Relaxed structures from a DFT study of gaseous CoCp(N2); name: (cyclopentadienyl)(dinitrogen)cobalt

They can include metastable forms and fragments. An ion may have rearranged or come apart. Learned potentials proposed many of the starting structures.

The neutral form of CoCp(N2) (5 C, 1 Co, 5 H and 2 N atoms, triplet), relaxed in ωB97X-D3(BJ):
13
pbc="F F F"
Co -0.258 -1.024 0.425
C -0.82 1.047 0.622
C 0.591 1.026 0.46
C 0.883 0.429 -0.805
C -0.348 0.082 -1.422
C -1.414 0.458 -0.541
H -1.359 1.456 1.478
H 1.322 1.404 1.175
H 1.876 0.27 -1.225
H -0.464 -0.377 -2.405
H -2.481 0.38 -0.75
N 0.877 -2.236 1.254
N 1.595 -2.914 1.736

The cation of CoCp(N2) (5 C, 1 Co, 5 H and 2 N atoms, charge +1, quartet), relaxed in ωB97X-D3(BJ):
13
pbc="F F F"
Co 0.158 -1.081 -0.063
C 0.957 0.931 -0.35
C 0.182 0.493 -1.473
C -1.156 0.27 -1.019
C -1.199 0.573 0.381
C 0.101 0.986 0.785
H 2.018 1.185 -0.366
H 0.541 0.381 -2.497
H -2.001 -0.042 -1.635
H -2.079 0.506 1.023
H 0.395 1.279 1.795
N 0.855 -2.398 1.328
N 1.229 -3.08 2.091

The anion of CoCp(N2) (5 C, 1 Co, 5 H and 2 N atoms, charge -1, doublet), relaxed in ωB97X-D3(BJ):
13
pbc="F F F"
Co -0.168 -1.097 0.367
C -0.861 0.31 -1.15
C -1.224 0.799 0.148
C -0.023 1.172 0.82
C 1.073 0.938 -0.055
C 0.558 0.388 -1.26
H -1.547 -0.018 -1.933
H -2.237 0.913 0.536
H 0.042 1.573 1.834
H 2.128 1.096 0.181
H 1.148 0.081 -2.126
N 0.37 -2.593 1.084
N 0.74 -3.564 1.556

The neutral form of Co(N2) (1 Co and 2 N atoms, doublet), relaxed in ωB97X-D3(BJ):
3
pbc="F F F"
Co -0.53 0.989 -1.121
N 0.081 -0.152 0.172
N 0.448 -0.838 0.949

The cation of Co(N2) (1 Co and 2 N atoms, charge +1, triplet), relaxed in ωB97X-D3(BJ):
3
pbc="F F F"
Co -0.57 1.017 -1.202
N 0.099 -0.177 0.21
N 0.471 -0.84 0.992

The anion of Co(N2) (1 Co and 2 N atoms, charge -1, triplet), relaxed in ωB97X-D3(BJ):
3
pbc="F F F"
Co -0.585 0.979 -1.101
N 0.088 -0.146 0.164
N 0.498 -0.833 0.937
